Relaxed surfaces of GeHfTe (P4/nmm)

Miller indices refer to the conventional cell with roughly a = 3.9 Å, c = 8.5 Å. A slab's termination, or an adsorbate's site, needn't be the most stable one. Unless it was free, the lattice is the bulk crystal's, which may come from another functional.

A (111) slab (10 Ge, 10 Hf and 10 Te atoms), relaxed in r2SCAN+rVV10:
30
Lattice="5.4677 0 0 2.7339 8.9154 0 0 0 26.7307" pbc="T T F"
Te 2.734 2.503 7.542
Hf 5.468 1.487 7.865
Ge 4.106 8.022 8.216
Ge 6.829 8.022 8.216
Te 5.468 4.587 8.282
Hf 2.734 5.601 8.867
Hf 2.734 0.741 10.135
Te 5.468 1.833 10.574
Ge 4.087 7.239 10.744
Ge 6.848 7.239 10.744
Te 2.734 3.75 11.019
Hf 5.468 4.817 11.382
Hf 2.734 8.788 12.764
Te 2.734 0.956 13.033
Ge 4.119 6.4 13.365
Ge 6.817 6.4 13.365
Te 5.468 2.929 13.698
Hf 2.734 4.013 13.966
Hf 5.468 7.984 15.348
Te 5.468 0.136 15.712
Ge 4.087 5.562 15.987
Ge 6.848 5.562 15.987
Te 2.734 2.053 16.157
Hf 5.468 3.144 16.596
Hf 2.734 7.2 17.864
Te 5.468 8.214 18.449
Ge 4.106 4.779 18.514
Ge 6.829 4.779 18.514
Hf 2.734 2.398 18.865
Te 5.468 1.383 19.189

A (110) slab (20 Ge, 20 Hf and 20 Te atoms), relaxed in r2SCAN+rVV10:
60
Lattice="8.4859 0 0 0 10.9355 0 0 0 28.6694" pbc="T T F"
Ge 8.367 1.262 7.766
Ge 8.371 4.215 7.766
Te 5.654 2.736 8.5
Te 3.075 0.01 8.601
Te 3.079 5.46 8.614
Te 5.381 8.202 8.584
Hf 1.903 2.735 8.95
Hf 6.359 5.487 9.094
Hf 6.361 10.917 9.087
Hf 2.226 8.204 9.16
Ge 0.011 6.865 10.136
Ge 0.01 9.54 10.129
Ge 8.461 1.339 10.338
Ge 8.46 4.128 10.337
Te 3.239 2.735 11.499
Hf 2.097 0.012 11.588
Hf 6.366 2.731 11.589
Hf 2.102 5.455 11.6
Te 5.236 5.474 11.646
Hf 6.399 8.207 11.586
Te 5.227 10.932 11.63
Te 3.275 8.201 11.663
Ge 0 6.847 12.929
Ge 0.003 1.37 13.022
Ge 8.478 4.098 12.998
Ge 0.01 9.559 12.955
Te 3.18 0 14.33
Hf 6.407 0.002 14.314
Hf 2.093 2.736 14.309
Te 5.279 2.734 14.32
Te 3.207 5.467 14.349
Te 5.306 8.201 14.34
Hf 6.393 5.466 14.36
Hf 2.079 8.2 14.355
Ge 8.483 6.832 15.647
Ge 0 1.354 15.741
Ge 0.007 4.103 15.671
Ge 8.476 9.578 15.714
Te 5.211 0.001 17.007
Te 3.25 2.728 17.023
Te 3.259 8.206 17.039
Hf 6.384 2.747 17.069
Hf 2.12 5.47 17.081
Hf 6.389 8.19 17.081
Hf 2.087 10.93 17.083
Te 5.247 5.467 17.17
Ge 0.026 4.073 18.333
Ge 0.025 6.863 18.331
Ge 8.475 1.337 18.533
Ge 8.476 9.597 18.54
Hf 6.26 10.933 19.509
Hf 2.126 2.715 19.575
Hf 2.125 8.22 19.582
Hf 6.583 5.466 19.72
Te 3.105 0 20.085
Te 5.407 2.741 20.056
Te 5.411 8.192 20.069
Te 2.831 5.466 20.17
Ge 0.115 3.986 20.903
Ge 0.119 6.94 20.903

A (212) slab (14 Ge, 14 Hf and 14 Te atoms), relaxed in r2SCAN+rVV10:
42
Lattice="8.6453 0 0 1.7291 9.1635 0 0 0 26.188" pbc="T T F"
Te 9.117 7.751 7.309
Ge 8.234 2.294 8.013
Hf 2.856 9.048 8.226
Ge 2.084 2.474 8.701
Hf 9.197 4.77 8.817
Te 5.614 8.396 8.805
Te 3.121 6.057 8.931
Hf 6.482 0.525 9.473
Ge 4.781 2.833 9.478
Ge 7.309 3.132 10.288
Hf 5.56 5.398 10.36
Te 8.172 6.754 10.598
Te 2.107 8.947 10.841
Hf 3.03 1.129 11.09
Ge 1.3 3.407 11.104
Ge 3.897 3.72 11.877
Hf 2.159 6.027 11.858
Te 5.625 0.458 12.262
Te 4.75 7.393 12.268
Hf 8.187 1.839 12.745
Ge 6.468 4.082 12.722
Hf 7.374 6.644 13.442
Ge 9.093 4.4 13.465
Te 2.166 1.09 13.92
Te 9.936 8.025 13.926
Hf 4.757 2.455 14.33
Ge 3.019 4.763 14.31
Ge 5.616 5.075 15.084
Hf 3.887 7.353 15.098
Te 6.539 8.699 15.347
Te 7.39 1.729 15.59
Hf 1.356 3.085 15.828
Ge 8.253 5.351 15.9
Ge 2.135 5.65 16.71
Hf 9.079 7.957 16.715
Te 3.796 2.426 17.257
Te 1.302 0.086 17.383
Hf 6.364 3.712 17.371
Ge 4.832 6.009 17.487
Hf 5.789 8.598 17.962
Ge 7.328 6.188 18.175
Te 6.445 0.731 18.879

A (211) slab (14 Ge, 14 Hf and 14 Te atoms), relaxed in r2SCAN+rVV10:
42
Lattice="8.6453 0 0 -3.4581 8.6603 0 0 0 26.4253" pbc="T T F"
Te 3.947 6.291 7.309
Ge 5.634 1.099 7.879
Hf 4.031 3.252 8.359
Hf -2.334 7.47 8.417
Ge -0.423 1.172 8.567
Te 6.613 4.422 8.628
Te 0.416 6.694 8.939
Ge 2.158 1.318 9.137
Hf 3.023 7.876 9.756
Hf 0.418 3.524 9.918
Ge 4.761 1.462 10.273
Te 2.99 4.829 10.436
Te 5.585 6.939 10.997
Ge 7.348 1.627 11.088
Hf 5.62 3.883 11.528
Hf -0.436 8.237 11.478
Ge 1.293 1.798 11.969
Te -0.435 5.147 12.144
Te 2.156 7.337 12.531
Ge 3.882 1.976 12.812
Hf 2.189 4.204 13.178
Hf 4.727 8.599 13.247
Ge 6.492 2.167 13.613
Te 4.76 5.466 13.894
Te -1.294 7.656 14.282
Ge 0.436 2.345 14.457
Hf 4.755 0.259 14.897
Hf -1.293 4.566 14.947
Ge 3.026 2.515 15.337
Te 1.331 5.864 15.428
Te 3.926 7.973 15.99
Ge 5.613 2.68 16.153
Hf 1.311 0.619 16.508
Hf 3.893 4.927 16.67
Ge -0.429 2.825 17.288
Te -2.145 6.109 17.487
Te 0.303 8.381 17.797
Ge 2.152 2.97 17.858
Hf 0.605 5.333 18.009
Hf 6.344 0.891 18.066
Ge 4.74 3.043 18.546
Te 2.97 6.512 19.116

A (321) slab (20 Ge, 20 Hf and 20 Te atoms), relaxed in r2SCAN+rVV10:
60
Lattice="10.0949 0 0 2.6911 11.8114 0 0 0 25.6471" pbc="T T F"
Te 8.398 9.311 7.723
Te 11.761 8.173 7.934
Hf 11.066 10.953 7.953
Ge 7.967 4.081 8.062
Ge 9.243 1.751 8.264
Hf 9.026 6.645 8.732
Te 1.245 4.844 8.757
Te 4.543 3.801 8.925
Hf 3.867 6.6 8.897
Ge 3.45 11.288 8.88
Ge 4.881 9.132 9.427
Hf 1.704 2.045 9.667
Te 4.17 0.438 9.762
Hf 6.832 2.159 9.771
Ge 6.436 6.862 9.837
Te 10.009 11.095 10.44
Ge 7.873 4.691 10.522
Hf 7.42 9.466 10.626
Hf 2.369 9.416 10.774
Ge 9.344 2.35 10.989
Te 9.87 7.787 11.132
Te 2.906 6.578 11.444
Ge 0.7 0.148 11.5
Hf 5.363 4.937 11.739
Hf 10.401 4.911 11.72
Ge 4.9 9.708 11.998
Te 2.725 3.267 12.06
Te 5.909 2.131 12.453
Ge 6.383 7.494 12.46
Hf 3.273 0.448 12.686
Hf 8.303 0.48 12.961
Ge 7.883 5.245 13.187
Te 8.358 10.609 13.194
Ge 9.367 3.031 13.649
Te 11.542 9.472 13.587
Hf 3.866 7.829 13.927
Hf 8.904 7.803 13.908
Ge 0.78 0.78 14.147
Te 11.36 6.161 14.203
Te 4.397 4.953 14.515
Ge 4.923 10.389 14.658
Hf 1.803 3.324 14.873
Hf 6.847 3.273 15.021
Ge 6.394 8.049 15.125
Te 4.257 1.645 15.207
Ge 7.831 5.878 15.81
Te 7.406 0.491 15.885
Hf 7.435 10.581 15.876
Hf 2.468 10.695 15.98
Ge 9.386 3.607 16.22
Hf 10.4 6.139 16.75
Te 9.724 8.938 16.723
Ge 0.722 1.452 16.767
Hf 5.241 6.094 16.915
Te 2.927 7.896 16.89
Ge 5.024 10.988 17.383
Ge 6.3 8.658 17.585
Hf 3.201 1.786 17.694
Te 2.506 4.567 17.713
Te 5.869 3.429 17.924

A (101) slab (10 Ge, 10 Hf and 10 Te atoms), relaxed in r2SCAN+rVV10:
30
Lattice="3.8663 0 0 0 9.3252 0 0 0 31.6895" pbc="T T F"
Te 2.9 1.79 7.328
Ge 2.9 7.185 7.909
Hf 0.967 0.05 8.744
Hf 2.9 4.618 8.971
Ge 0.967 6.616 9.579
Te 0.967 2.794 10.114
Te 2.9 0.144 10.97
Ge 2.9 5.717 11.507
Hf 0.967 7.649 12.299
Hf 2.9 3.016 12.366
Ge 0.967 4.948 13.182
Te 0.967 1.194 13.637
Te 2.9 7.848 14.528
Ge 2.9 4.101 14.998
Hf 0.967 6.03 15.814
Hf 2.9 1.4 15.876
Ge 0.967 3.329 16.691
Te 0.967 8.906 17.161
Te 2.9 6.235 18.053
Ge 2.9 2.482 18.507
Hf 0.967 4.413 19.324
Hf 2.9 9.105 19.391
Ge 0.967 1.712 20.182
Te 0.967 7.285 20.72
Te 2.9 4.635 21.575
Ge 2.9 0.814 22.11
Hf 0.967 2.812 22.719
Hf 2.9 7.379 22.946
Ge 0.967 0.245 23.78
Te 0.967 5.639 24.362

A (302) slab (18 Ge, 18 Hf and 18 Te atoms), relaxed in r2SCAN+rVV10:
54
Lattice="3.8663 0 0 0 26.6062 0 0 0 27.3155" pbc="T T F"
Te 2.9 2.164 7.441
Ge 2.9 25.019 8.525
Te 2.9 19.73 8.556
Hf 2.9 4.962 8.75
Ge 0.967 6.97 9.004
Hf 0.967 0.638 9.109
Te 2.9 10.495 9.626
Ge 2.9 15.89 9.554
Hf 2.9 22.614 9.888
Te 0.967 3.452 10.145
Hf 0.967 18.148 10.162
Ge 0.967 24.664 10.254
Ge 2.9 6.692 10.821
Hf 2.9 13.458 10.919
Hf 0.967 8.874 11.195
Te 0.967 20.989 11.25
Te 2.9 1.033 11.321
Ge 0.967 15.519 11.271
Hf 2.9 4.066 12.27
Te 0.967 11.79 12.266
Ge 2.9 24.04 12.28
Te 2.9 18.503 12.366
Ge 0.967 6.133 12.742
Hf 0.967 26.043 12.854
Ge 2.9 14.869 13.302
Hf 2.9 21.48 13.446
Te 2.9 9.276 13.454
Te 0.967 2.468 13.862
Hf 0.967 16.871 13.87
Ge 0.967 23.482 14.014
Hf 2.9 12.308 14.461
Ge 2.9 5.611 14.573
Te 0.967 19.848 14.949
Hf 0.967 7.678 15.046
Ge 0.967 14.311 15.035
Te 2.9 26.561 15.05
Te 0.967 10.712 15.994
Ge 2.9 22.832 16.045
Hf 2.9 2.871 16.12
Te 2.9 17.362 16.066
Hf 0.967 24.893 16.397
Ge 0.967 5.053 16.495
Ge 2.9 13.687 17.062
Te 2.9 8.293 17.171
Hf 2.9 20.202 17.153
Hf 0.967 15.737 17.428
Te 0.967 1.25 17.69
Ge 0.967 22.46 17.762
Hf 2.9 11.107 18.207
Ge 2.9 4.775 18.311
Hf 0.967 6.782 18.566
Ge 0.967 13.332 18.791
Te 0.967 18.621 18.76
Te 0.967 9.581 19.875

A (313) slab (20 Ge, 20 Hf and 20 Te atoms), relaxed in r2SCAN+rVV10:
60
Lattice="9.3252 0 0 -1.603 12.1207 0 0 0 27.043" pbc="T T F"
Te 0.087 10.53 7.349
Ge 5.568 10.621 8.004
Te 0.089 6.766 8.422
Hf 9.265 0.369 8.505
Hf 2.966 10.953 8.922
Ge 5.535 6.903 9.035
Ge 6.538 0.768 9.056
Te 2.817 1.095 9.316
Hf 7.71 8.997 9.301
Te 0.064 3.103 9.459
Hf 2.959 7.227 10.006
Ge 5.656 3.25 10.106
Ge 4.955 9.216 10.11
Hf 7.637 5.342 10.369
Te 1.169 9.414 10.545
Te -1.448 11.439 11.008
Hf 2.999 3.418 11.051
Ge 4.922 5.567 11.212
Ge 4.134 11.66 11.323
Hf 7.674 1.632 11.554
Te 1.168 5.673 11.613
Te 7.842 7.805 11.969
Hf 1.404 11.918 12.11
Ge 4.963 1.901 12.36
Ge 4.095 7.944 12.432
Hf 6.004 10.01 12.729
Te 1.181 1.998 12.794
Te 7.83 4.145 13.044
Hf 1.401 8.188 13.25
Ge 4.117 4.246 13.54
Ge 3.312 10.303 13.503
Hf 6.028 6.361 13.793
Te -0.401 10.404 13.999
Te 7.851 0.429 14.249
Hf 1.426 4.539 14.314
Ge 3.334 6.604 14.611
Ge 4.07 0.527 14.683
Hf 6.026 2.63 14.933
Te -0.412 6.743 15.074
Te 6.262 8.876 15.43
Hf 1.358 0.796 15.489
Ge 3.296 2.888 15.719
Ge 2.508 8.981 15.831
Te 8.877 3.11 16.035
Hf 4.43 11.131 15.992
Te 6.26 5.135 16.498
Hf -0.207 9.206 16.674
Ge 2.475 5.333 16.933
Ge 1.773 11.299 16.937
Hf 4.471 7.322 17.036
Te 7.365 11.446 17.584
Te 6.215 1.333 17.727
Hf -0.281 5.551 17.742
Ge 2.494 1.66 17.987
Ge 1.894 7.646 18.008
Hf 4.463 3.595 18.121
Hf -0.233 2.059 18.538
Te 7.341 7.782 18.621
Ge 1.861 3.928 19.039
Te 7.342 4.018 19.694

A (103) slab (10 Ge, 10 Hf and 10 Te atoms), relaxed in r2SCAN+rVV10:
30
Lattice="3.8663 0 0 0 14.3716 0 0 0 26.3593" pbc="T T F"
Te 0.967 13.48 7.611
Hf 2.9 1.226 7.957
Ge 2.9 3.908 8.083
Te 2.9 7.497 9.057
Ge 0.967 2.66 9.338
Hf 0.967 5.463 9.711
Te 0.967 10.531 9.797
Hf 2.9 12.728 9.914
Ge 2.9 1.041 10.618
Ge 0.967 13.923 11.64
Te 2.9 4.553 11.768
Hf 2.9 9.601 11.872
Te 0.967 7.371 12.077
Hf 0.967 2.337 12.214
Ge 2.9 12.357 12.699
Ge 0.967 10.806 13.661
Hf 2.9 6.454 14.145
Te 2.9 1.42 14.282
Hf 0.967 13.562 14.487
Te 0.967 4.238 14.591
Ge 2.9 9.24 14.719
Ge 0.967 7.75 15.741
Hf 0.967 10.435 16.445
Hf 2.9 3.328 16.649
Te 2.9 12.631 16.563
Ge 2.9 6.131 17.021
Te 0.967 1.294 17.302
Ge 0.967 4.883 18.276
Hf 0.967 7.565 18.402
Te 2.9 9.682 18.749
